Relaxed structures from a DFT study of these cases:
- bis(cyclopentadienyl)dihydridomolybdenum adsorbed on hydroxylated monoclinic ZrO2(-111), with 4.5 bridging OH per nm²
- the reaction O-H* + MoCp2H2 → O-MoH2(C5H5)* + CpH (MoCp2H2 = bis(cyclopentadienyl)dihydridomolybdenum) on hydroxylated monoclinic ZrO2(-111), with 4.5 bridging OH per nm²
- the reaction O-H* + MoCp2H2 → O-MoH(C5H5)2* + H2 (MoCp2H2 = bis(cyclopentadienyl)dihydridomolybdenum) on hydroxylated monoclinic ZrO2(-111), with 4.5 bridging OH per nm²
- the reaction MoCp2H2 → MoH(C5H5)2* + H* (MoCp2H2 = bis(cyclopentadienyl)dihydridomolybdenum) on hydroxylated monoclinic ZrO2(-111), with 4.5 bridging OH per nm²

They can include metastable forms and reference structures, such as a clean host or a free molecule. Learned potentials proposed many of the starting structures, and made any amorphous part.

A slab (C10H24MoO78Zr36), relaxed in r2SCAN+rVV10 with the first 45 atoms held:
149
Lattice="11.9703 0 0 -4.9808 11.1149 0 0 0 30" pbc="T T F"
H 0.136 2.003 6.001
H 6.455 5.707 6.001
H 0.808 9.414 6
H 7.439 2.71 6.131
H 1.79 6.416 6.131
H -3.862 10.115 6.135
O -0.314 2.757 6.399
O 6.005 6.461 6.4
O 0.357 10.167 6.4
O 7.946 3.331 6.665
O 2.297 7.037 6.664
O -3.355 10.739 6.665
O 10.665 0.424 7.316
O 5.014 4.129 7.315
O -0.636 7.834 7.316
O 4.15 0.677 7.63
O 8.146 0.699 7.563
Zr 9.684 2.355 7.648
O -1.501 4.382 7.631
O 2.496 4.404 7.561
Zr 4.033 6.059 7.648
O -3.154 8.109 7.562
O 4.819 8.087 7.63
Zr -1.617 9.764 7.648
Zr 3.741 2.632 8.046
Zr -1.91 6.337 8.046
Zr 4.411 10.042 8.046
Zr 6.226 0.108 8.101
Zr 0.575 3.813 8.1
Zr 6.894 7.518 8.101
O 1.75 2.014 8.175
O 8.07 5.719 8.178
O 2.42 9.424 8.178
Zr 0.501 0.4 8.405
Zr 6.821 4.106 8.405
Zr 1.17 7.811 8.405
O 5.89 2.14 8.743
O 0.24 5.845 8.743
O 6.559 9.55 8.743
O -0.659 2.231 9.026
O 5.661 5.936 9.027
O 0.01 9.641 9.027
O 8.57 3.07 9.241
O 2.919 6.775 9.241
O -2.731 10.48 9.24
O 3.797 3.016 9.985
O -1.86 6.702 9.991
O 4.478 10.425 9.987
O 6.681 0.191 10.31
O 1.03 3.903 10.318
O 7.356 7.598 10.326
O 0.242 0.315 10.546
O 6.569 4.024 10.544
O 0.908 7.723 10.544
Zr 5.548 2.036 10.847
Zr -0.089 5.736 10.843
Zr 6.231 9.442 10.861
O 4.246 0.465 11.023
O 4.916 7.879 11.012
O -1.401 4.166 11.051
Zr -0.27 2.337 11.176
Zr 6.038 6.039 11.169
Zr 0.386 9.749 11.165
Zr 8.627 3.55 11.275
Zr 2.969 7.266 11.253
Zr -2.682 10.963 11.256
O 9.747 1.728 11.439
O 4.09 5.441 11.406
O -1.568 9.13 11.404
Zr 8.437 0.148 11.558
Zr 2.786 3.867 11.589
Zr -2.879 7.567 11.59
O 1.795 1.875 11.864
O 8.104 5.556 11.911
O 2.449 9.29 11.874
O 7.305 1.991 12.074
O 1.649 5.7 12.108
O -4.004 9.408 12.115
O 4.551 2.921 12.443
O -1.112 6.597 12.443
O 5.227 10.303 12.464
O -0.216 2.782 13.206
O 6.091 6.535 13.188
O 0.426 10.197 13.185
O 3.321 7.361 13.379
O -2.329 11.059 13.395
O 8.981 3.629 13.509
O 8.139 0.054 13.654
O 2.444 3.755 13.688
O -3.222 7.468 13.687
Zr 1.538 1.769 14.008
Zr 7.825 5.475 14.043
Zr 2.164 9.187 14.016
O 0.231 0.189 14.302
Zr 7.684 2.012 14.263
O 6.593 3.861 14.311
Zr 2.134 5.799 14.304
O 0.93 7.59 14.276
Zr -3.558 9.504 14.327
Zr 4.587 3.255 14.421
Zr -1.074 6.997 14.376
Zr 5.234 10.695 14.431
O 5.765 1.428 14.629
Zr -1.235 3.657 14.816
O 0.184 5.227 14.831
O 4.184 5.245 14.756
Zr 4.957 7.255 14.767
O -1.485 8.931 14.801
Zr -0.689 10.955 14.793
O 6.479 8.921 14.866
O 9.78 1.614 15.02
O 3.309 1.755 15.118
O -2.354 5.502 15.131
O 3.975 9.154 15.073
O 0.521 2.603 15.712
O 1.053 9.998 15.746
O 6.694 6.317 15.756
O 3 6.84 16.026
O -2.675 10.545 16.035
H 7.938 2.587 16.163
H 1.578 10.654 16.239
H 7.831 0.616 16.287
H 7.201 6.958 16.266
H 1.855 0.187 16.426
H 0.988 3.136 16.36
H 2.532 7.587 16.417
H 5.669 10.031 16.739
O 10.051 3.469 16.862
Mo 9.045 1.559 17.048
H 4.511 3.954 16.994
H 9.526 4.24 17.099
C 5.258 3.257 17.371
H 7.009 4.551 17.446
C 5.274 10.802 17.391
H -0.086 1.235 17.46
C 6.556 3.591 17.651
H 4.08 1.383 17.787
C 10.97 0.841 17.868
C 5.019 1.917 17.86
H 3.37 9.86 18.102
C 4.115 10.632 18.218
C 7.223 2.461 18.3
C 6.166 1.454 18.435
H 6.283 0.486 18.903
C 10.227 1.364 18.983
C 9.114 0.519 19.201
H 7.808 2.723 19.18
H 10.475 2.243 19.556
H 8.348 0.672 19.944
